Relaxed structures: amorphous In58Mg22Ga10Sn10 oxide

A learned potential made each cell by melting and quenching, and DFT then relaxed it at 0 K.

A cell of the glass, with its volume free (Ga4In24Mg9O59Sn4), relaxed in r2SCAN+rVV10:
100
Lattice="10.8204 0 0 0 10.8204 0 0 0 10.8204" pbc="T T T"
In 9.529 1.924 0.09
In 0.571 9.625 0.069
In 2.674 1.672 0.161
O 4.401 8.403 0.289
In 2.548 7.073 0.523
In 6.176 1.945 0.667
O 8.501 5.736 0.693
O 5.757 5.861 0.724
Sn 9.854 7.068 0.827
O 7.941 3.079 1.03
O 10.74 3.419 1.048
O 0.704 5.98 1.167
Sn 7.826 10.012 1.217
In 4.167 4.459 1.365
Ga 3.464 9.707 1.35
O 5.913 0.034 1.48
O 1.796 8.763 1.514
O 9.754 8.911 1.576
O 3.189 0.626 1.851
O 9.258 0.563 1.927
O 2.474 3.298 1.944
In 7.161 4.824 2.118
Mg 5.422 7.474 2.061
O 5.536 3.233 2.247
O 3.596 6.405 2.268
In 0.817 4.369 2.849
O 7.055 8.903 2.77
O 4.168 8.92 3.002
In 8.559 2.141 3.22
O 6.549 6.444 3.327
In 2.69 1.818 3.518
Mg 10.314 10.37 3.467
In 5.548 10.47 3.526
O 10.104 3.446 3.812
O 9.295 6.381 3.816
O 7.474 3.821 3.923
Sn 2.984 7.441 3.909
Ga 7.849 7.675 4.039
O 6.95 1.092 4.075
O 1.499 5.983 4.141
O 1.167 0.518 4.172
Mg 5.784 2.746 4.536
O 1.524 8.654 4.542
O 4.287 1.077 4.552
O 9.216 8.983 4.584
O 9.506 0.873 4.72
O 4.596 4.282 4.681
O 1.727 3.214 4.751
In 10.744 7.42 4.944
Mg 5.934 5.649 5.025
Mg 0.094 2.12 5.238
In 8.979 4.708 5.187
O 4.312 6.992 5.285
In 2.872 4.697 5.61
O 6.058 9.852 5.584
In 8.022 10.607 5.597
O 7.078 7.321 5.829
In 1.673 10.299 5.933
O 7.273 4.657 6.361
Mg 5.314 8.228 6.411
In 4.87 0.5 6.498
O 9.828 3.319 6.508
O 5.864 2.291 6.628
O 9.874 6.592 6.686
O 3.467 9.785 6.848
O 2.067 6.182 6.885
O 0.684 1.154 7.026
O 0.501 9.121 7.238
Ga 8.254 7.344 7.298
O 8.187 0.821 7.505
Mg 7.966 2.826 7.489
O 8.455 9.15 7.64
O 3.26 3.766 7.664
Mg 6.433 5.139 7.94
In 10.061 10.66 7.926
In 0.346 3.102 8.059
In 0.552 7.191 8.116
O 5.627 8.66 8.358
In 4.911 2.683 8.492
O 4.88 6.051 8.529
Sn 2.972 5.554 8.58
O 5.052 0.479 8.693
O 7.723 6.33 8.788
In 7.035 10.256 8.871
O 6.725 3.569 9.026
O 0.778 5.142 8.973
In 3.732 9.395 8.956
O 9.384 3.135 9.199
O 2.475 7.554 9.235
O 1.458 2.701 9.773
O 10.416 0.268 9.934
In 6.089 7.23 9.938
Mg 8.187 4.468 10.024
O 10.583 7.884 9.972
O 2.537 10.428 10.319
O 7.682 0.67 10.486
O 7.444 8.756 10.542
O 4.445 2.679 10.551
O 2.843 5.086 10.605
Ga 0.99 4.335 10.684

A cell of the glass, with its volume free (Ga4In24Mg9O59Sn4), relaxed in r2SCAN+rVV10:
100
Lattice="10.8133 0 0 0 10.8133 0 0 0 10.8133" pbc="T T T"
O 7.937 6.576 0.082
O 3.22 4.271 0.208
O 7.891 9.518 0.16
In 6.192 0.121 0.348
O 10.399 7.706 0.52
O 5.278 8.997 0.471
Ga 9.799 9.532 0.546
O 1.329 10.014 0.805
In 3.217 9.122 0.909
O 5.955 4.465 1.016
O 2.768 7.067 1.008
O 0.388 5.141 1.246
Sn 4.297 5.656 1.281
In 6.978 7.993 1.304
In 9.09 5.495 1.498
Ga 0.989 6.976 1.499
O 8.013 1.891 1.615
O 2.395 1.879 1.746
O 5.361 1.012 2.089
In 6.161 2.936 2.214
In 0.715 0.534 2.303
O 9.879 10.081 2.284
O 10.646 2.422 2.52
In 1.583 3.716 2.508
O 5.646 6.8 2.557
O 8.619 7.161 2.817
O 6.87 9.51 2.811
O 3.359 4.881 2.881
O 3.529 9.551 2.911
Mg 3.611 0.827 2.983
O 8.167 4.376 2.957
O 1.103 7.358 3.342
Sn 8.866 2.484 3.448
Mg 6.519 0.457 3.698
In 5.184 8.566 3.804
In 8.745 9.182 3.831
O 1.837 0.307 4.079
O 6.725 2.449 4.135
In 7.308 6.038 4.098
Mg 2.43 6.069 4.12
O 0.957 4.701 4.233
O 8.496 0.539 4.262
O 3.941 2.148 4.473
In 1.957 9.039 4.557
Mg 10.588 6.64 4.819
O 3.637 7.452 4.837
O 5.232 10.415 4.969
O 7.051 8.075 5.126
O 10.414 8.715 5.128
O 9.476 2.996 5.276
O 6.054 5.152 5.516
O 8.881 6.011 5.615
Sn 3.137 0.895 5.795
In 5.35 3.132 5.807
In 8.586 1.336 6.225
In 1.373 4.125 6.189
O 1.242 6.299 6.181
In 4.456 6.292 6.37
O 2.737 9.874 6.394
O 1.713 2.117 6.486
O 3.555 4.394 6.591
In 6.097 9.561 6.627
In 8.684 4.277 6.8
Mg 7.633 7.029 6.896
O 7.195 2.705 7.02
O 7.953 10.392 6.992
In 10.042 9.425 7.066
O 10.321 0.659 7.186
O 4.582 1.4 7.178
O 5.754 7.543 7.414
O 10.551 3.674 7.69
Ga 1.494 6.994 7.872
O 8.575 8.298 8.1
Sn 0.671 1.855 8.222
O 3.273 6.645 8.219
O 0.729 8.579 8.161
O 8.106 5.625 8.292
Mg 5.99 1.995 8.583
Mg 3.899 0.034 8.655
O 5.773 9.967 8.66
O 5.516 3.884 8.779
O 1.933 3.398 9.046
In 3.649 4.7 8.951
Mg 8.05 10.136 9.037
O 2.066 0.756 9.118
O 0.428 6.086 9.135
In 4.819 8.08 9.256
In 9.453 7.085 9.44
O 3.138 9.232 9.608
Mg 1.22 9.84 9.594
O 10.05 10.202 9.678
O 7.513 1.254 9.753
In 0.149 4.245 9.935
In 6.842 5.011 9.891
O 4.712 1.248 10.068
O 10.576 2.155 10.14
O 5.093 6.301 10.282
In 2.945 2.171 10.575
O 8.807 4.079 10.631
Ga 8.795 2.176 10.735

A cell of the glass, with its volume free (Ga4In24Mg9O59Sn4), relaxed in r2SCAN+rVV10:
100
Lattice="10.8507 0 0 0 10.8507 0 0 0 10.8507" pbc="T T T"
O 6.559 2.5 0.223
In 8.427 3.385 0.206
Ga 0.804 4.921 0.188
Mg 10.608 9.709 0.226
Mg 9.186 6.805 0.334
O 0.146 7.823 0.295
O 1.067 0.286 0.487
O 1.451 3.149 0.463
O 3.576 6.697 0.582
In 3.63 2.716 0.657
O 8.888 10.25 0.761
O 7.342 7.444 0.922
O 2.841 9.311 0.868
In 4.695 8.404 1.021
Mg 6.113 5.785 1.068
O 9.729 2.046 1.277
O 4.691 4.365 1.507
O 6.117 9.812 1.563
O 1.265 5.542 1.881
O 7.603 4.494 1.971
Mg 0.473 2.81 2.271
In 2.007 10.604 2.345
Sn 8.888 0.468 2.392
O 4.418 1.839 2.439
O 9.429 6.739 2.387
In 6.122 3.107 2.541
In 3.328 5.688 2.465
O 5.249 7.007 2.641
In 0.52 7.392 2.653
O 0.345 9.459 2.758
In 7.447 7.915 2.959
In 5.506 0.067 3.207
O 7.315 1.437 3.215
O 1.69 1.62 3.231
In 9.123 5.031 3.524
O 8.472 9.62 3.499
O 3.552 9.915 3.608
O 10.426 3.529 3.861
O 2.491 7.25 3.943
Mg 3.334 2.386 4.045
O 3.016 4.299 4.038
O 9.943 0.839 4.063
In 4.478 7.981 4.424
O 6.132 9.17 4.392
O 7.767 6.399 4.467
O 5.874 3.566 4.678
In 10.174 9.63 4.692
O 4.692 1.077 4.907
O 10.761 7.548 4.867
Mg 8.536 1.933 5.033
Mg 0.478 2.003 4.953
O 4.902 6.177 5.444
In 3.103 10.771 5.538
Ga 3.517 4.974 5.637
Sn 6.691 5.188 5.581
O 8.288 3.866 5.72
Sn 1.658 7.752 5.812
O 1.151 9.927 5.848
O 2.265 1.837 5.851
Mg 7.178 9.594 5.961
O 7.39 0.726 6.193
In 5.75 2.05 6.337
O 3.486 8.759 6.257
O 9.966 1.747 6.54
O 2.202 5.944 6.568
O 9.071 9.424 6.576
O 4.203 3.792 6.914
O 6.331 8.408 7.314
In 9.606 3.623 7.416
O 6.792 5.639 7.508
O 10.025 5.664 7.525
In 9.46 7.639 7.543
O 0.708 7.894 7.679
O 4.577 0.62 7.781
In 2.674 2.525 7.809
In 8.722 0.57 7.903
Ga 0.994 5.516 7.938
O 0.907 3.658 7.96
In 0.963 10.043 7.953
In 4.638 9.343 8.074
O 6.541 2.71 8.172
In 5.404 4.435 8.653
O 1.753 0.979 8.832
Ga 6.636 7.153 8.759
O 2.688 9.207 8.986
O 7.112 0.03 9.212
O 9.263 2.47 9.219
O 10.206 10.495 9.158
O 8.378 7.721 9.335
Sn 5.699 1.435 9.531
O 4.028 3.079 9.465
O 1.641 5.781 9.628
O 5.488 8.482 9.827
O 6.161 5.759 9.971
In 0.167 1.705 10.113
Mg 2.703 10.715 10.277
In 2.096 7.684 10.379
In 7.32 9.344 10.651
O 4.283 0.784 10.751
O 9.82 4.936 10.809

A cell of the glass, with its volume free (Ga5In23Mg9O59Sn4), relaxed in r2SCAN+rVV10:
100
Lattice="10.93 0 0 0 10.93 0 0 0 10.93" pbc="T T T"
In 2.572 0.707 0.099
O 0.522 5.387 0.101
O 3.316 4.676 0.169
O 8.431 5.752 0.266
O 1.456 2.557 0.428
Sn 5.91 9.669 0.438
O 4.959 7.708 0.588
O 9.152 2.431 0.777
O 3.839 10.11 0.753
O 6.61 0.683 1.011
In 9.803 4.353 1.079
Mg 8.391 7.557 1.112
O 0.577 0.184 1.174
O 1.626 7.818 1.272
In 6.659 4.858 1.509
In 0.071 9.14 1.634
In 3.398 3.255 1.682
In 1.647 5.927 2.046
O 3.11 1.254 2.257
O 6.881 6.757 2.328
O 5.314 3.514 2.359
In 8.011 1.745 2.488
O 5.974 9.372 2.468
O 9.198 8.555 2.642
In 4.967 0.384 2.683
Sn 4.965 7.571 2.666
O 10.501 5.095 2.83
O 3.845 5.908 2.77
O 8.012 3.941 2.914
O 2.017 4.042 2.926
In 1.057 0.941 3.034
O 9.476 0.847 3.626
O 0.7 9.829 3.601
O 6.423 1.479 3.813
O 3.353 8.218 3.814
Mg 7.553 7.865 3.967
O 1.372 6.281 4.197
In 5.426 3.344 4.417
Sn 0.645 4.235 4.377
In 9.598 9.828 4.397
O 0.682 2.206 4.519
Ga 8.403 4.805 4.542
Ga 3.241 6.211 4.6
O 4.726 10.552 4.571
O 5.711 7.343 4.688
O 3.781 2.244 5.034
In 1.482 8.409 5.001
O 8.497 6.538 5.091
O 7.738 9.434 5.186
Mg 6.704 0.175 5.343
Mg 9.787 1.839 5.365
O 9.764 3.891 5.407
O 4.274 4.942 5.54
O 6.901 4.242 5.618
In 4.37 8.787 5.655
Ga 3.772 0.578 5.868
O 10.614 8.762 5.932
O 2.462 10.109 6.086
O 7.937 1.538 6.193
O 2.821 7.22 6.18
O 1.286 4.281 6.289
In 6.025 6.066 6.468
In 3.165 3.43 6.709
O 10.42 0.823 6.893
In 9.279 7.56 6.862
O 5.435 10.697 6.898
Ga 7.12 2.841 7.252
O 4.983 7.825 7.373
In 1.273 0.201 7.549
O 3.052 1.383 7.48
In 10.409 4.31 7.494
O 5.236 2.978 7.577
O 7.518 6.995 7.785
Mg 8.743 0.577 7.875
O 8.357 4.014 8.043
Mg 3.406 6.623 7.999
In 6.521 8.977 8.076
O 8.57 9.466 8.08
O 10.335 6.292 8.191
O 2.882 4.578 8.488
In 5.02 0.984 8.594
O 5.497 5.591 8.586
O 7.086 1.495 8.692
O 0.153 3.143 9.086
In 7.537 5.463 9.292
O 2.202 7.433 9.286
O 5.358 9.984 9.483
O 1.25 0.06 9.572
In 4.75 3.937 9.571
Mg 0.34 7.017 9.782
O 9.184 0.446 9.921
Ga 9.042 9.57 9.908
Sn 1.669 4.04 10.025
O 4.1 1.987 10.226
Mg 7.638 1.828 10.495
Mg 10.767 1.392 10.567
O 6.622 3.825 10.605
O 10.159 8.36 10.738
O 7.551 8.758 10.716
In 3.11 8.314 10.82

A cell of the glass, with its volume free (Ga4In24Mg9O59Sn4), relaxed in r2SCAN+rVV10:
100
Lattice="10.7928 0 0 0 10.7928 0 0 0 10.7928" pbc="T T T"
O 7.466 4.024 0.017
O 1.874 6.361 0.308
In 8.066 5.964 0.637
Mg 9.469 9.021 0.564
In 6.048 2.637 0.704
O 3.112 9.31 1.111
O 2.106 3.671 1.175
O 4.746 4.301 1.208
O 10.316 2.456 1.271
In 0.346 4.742 1.257
Mg 1.23 10.109 1.306
O 7.488 9.997 1.419
Ga 8.894 1.175 1.453
O 2.109 0.986 1.661
O 6.541 6.986 1.681
O 10.101 10.63 1.654
In 2.313 7.595 1.978
O 4.926 1.543 2.119
O 9.281 5.185 2.166
O 8.983 8.145 2.41
Mg 3.821 10.648 2.393
O 7.707 2.21 2.486
Mg 3.424 2.929 2.499
Ga 7.065 8.546 2.613
In 5.26 5.662 2.667
Mg 0.72 1.632 2.911
O 0.993 8.907 2.906
O 1.071 6.043 2.97
O 5.598 9.763 3.162
O 3.916 7.235 3.267
Mg 9.904 9.684 3.365
In 6.506 0.831 3.532
In 9.935 6.718 3.593
In 8.463 3.837 3.698
O 3.745 4.445 3.785
O 6.562 4.824 4.032
O 2.374 2.092 4.052
O 10.389 2.827 4.076
O 0.215 0.284 4.311
O 3.393 10.155 4.394
O 8.368 10.778 4.381
O 6.926 7.975 4.489
In 2.636 6.067 4.596
In 4.84 8.528 4.765
O 8.997 5.476 5.033
In 1.447 9.562 5.039
O 5.516 1.943 5.066
O 10.134 8.323 5.076
In 1.359 3.279 5.367
Sn 9.77 1.363 5.491
O 8.174 2.588 5.532
In 5.007 4.126 5.472
In 3.543 1.086 5.569
Mg 7.174 6.297 5.563
O 1.161 5.221 5.788
O 4.398 6.206 5.834
O 2.072 7.756 5.833
In 8.33 9.312 5.949
O 3.291 3.054 6.529
In 0.188 6.938 6.532
Mg 8.715 4.208 6.714
O 1.783 0.088 6.755
O 10.639 2.929 6.833
O 6.604 4.715 6.761
O 4.756 8.69 6.841
In 6.736 1.811 6.898
O 9.791 10.763 6.937
O 7.832 7.634 6.991
O 7.083 10.568 7.083
O 4.75 0.87 7.379
In 3.587 7.048 7.617
O 9.668 5.724 7.738
Ga 5.508 9.991 7.813
O 10.65 8.425 8.077
O 7.844 3.035 8.194
In 0.558 4.38 8.262
O 1.566 6.203 8.256
Sn 0.546 10.59 8.37
In 3.521 2.122 8.478
Sn 8.76 7.439 8.719
In 6.31 4.65 8.878
O 4.442 5.679 8.992
O 2.772 8.429 8.978
O 2.138 3.435 9.289
O 10.563 1.325 9.44
O 2.404 0.592 9.457
O 5.081 2.95 9.594
O 7.298 6.397 9.554
Sn 1.059 7.595 9.648
O 8.368 9.206 9.685
O 5.415 10.07 9.663
In 9.012 2.755 9.858
O 10.398 4.289 10.111
Mg 3.491 9.811 10.085
O 0.559 9.453 10.35
Ga 7.068 10.242 10.438
In 3.346 4.769 10.481
O 9.893 7.118 10.495
O 7.699 1.257 10.701
In 1.297 2.01 10.768

A cell of the glass, with its volume free (Ga4In24Mg9O59Sn4), relaxed in r2SCAN+rVV10:
100
Lattice="10.8754 0 0 0 10.8754 0 0 0 10.8754" pbc="T T T"
O 0.25 1.521 0.14
O 3.745 4.507 0.103
O 5.767 2.159 0.162
O 8.697 2.834 0.76
O 10.094 9.596 0.847
Sn 9.413 0.616 0.886
Mg 2.528 6.096 0.936
O 6.458 7.364 0.861
In 1.208 9.157 0.952
In 4.673 8.527 1.183
Ga 2.128 1.499 1.273
Mg 10.64 3.221 1.286
O 6.452 4.791 1.279
In 8.367 8.351 1.313
O 9.668 6.638 1.372
In 5.888 0.66 1.553
In 4.782 3.482 1.572
O 7.762 10.568 1.806
O 2.672 8.151 1.924
O 3.937 1.603 2.133
O 1.85 10.786 2.151
O 1.454 2.875 2.367
Mg 7.963 3.815 2.409
Ga 6.386 6.28 2.518
O 5.015 10.022 2.599
O 9.87 1.244 2.724
O 1.731 5.831 2.828
O 9.893 4.078 2.924
Mg 10.613 5.896 2.946
O 6.742 2.249 3.044
O 4.849 7.199 3.116
O 7.527 7.717 3.271
O 4.266 4.274 3.386
Mg 2.394 4.154 3.547
In 3.298 0.281 3.696
O 7.136 5.063 3.842
In 8.101 0.809 3.9
In 2.792 7.435 3.852
In 0.023 2.629 4.082
In 5.842 8.853 4.17
O 9.014 9.81 4.505
In 5.704 3.595 4.619
O 10.12 6.491 4.655
O 1.416 0.991 4.848
O 3.806 9.418 4.771
O 1.137 8.761 4.996
In 8.114 6.529 5.07
In 10.796 10.492 5.133
O 6.591 10.642 5.087
O 9.499 1.701 5.337
O 1.719 3.655 5.336
O 3.969 1.557 5.42
O 3.082 6.872 5.849
O 6.396 7.749 5.918
O 6.703 2.542 6.09
O 5.181 4.976 6.267
In 0.183 7.269 6.279
In 8.125 9.615 6.396
Sn 2.239 2.021 6.485
In 2.669 9.215 6.462
In 5.607 0.848 6.612
O 8.375 5.262 6.763
Mg 2.542 5.018 6.904
O 9.056 7.841 6.857
Sn 4.87 6.895 7.027
O 10.022 10.575 7.227
Mg 9.424 1.561 7.291
In 6.76 4.181 7.391
O 0.734 5.607 7.405
O 2.194 0.233 7.522
O 0.238 2.526 7.72
In 9.998 4.441 7.784
O 1.142 8.416 7.763
O 6.895 10.426 7.811
O 4.096 8.75 7.927
O 2.814 3.273 7.998
O 3.582 5.981 8.31
O 4.87 1.344 8.45
O 8.458 2.944 8.369
O 6.262 6.549 8.521
Mg 0.637 10.16 8.47
In 8.195 7.179 8.597
In 2.514 7.574 9.142
O 6.075 3.961 9.319
In 3.698 10.786 9.316
O 9.32 5.681 9.408
In 1.28 2.855 9.528
Mg 4.269 2.962 9.477
Ga 6.994 10.133 9.618
O 8.108 8.716 9.977
O 2.022 9.719 9.954
O 8.129 0.71 10.104
Sn 7.469 2.675 10.104
In 5.428 5.819 10.34
O 2.855 1.743 10.41
O 5.369 10.141 10.608
Ga 10.532 6.026 10.73
O 1.126 7.135 10.703
O 3.896 7.197 10.711
O 0.545 4.376 10.768
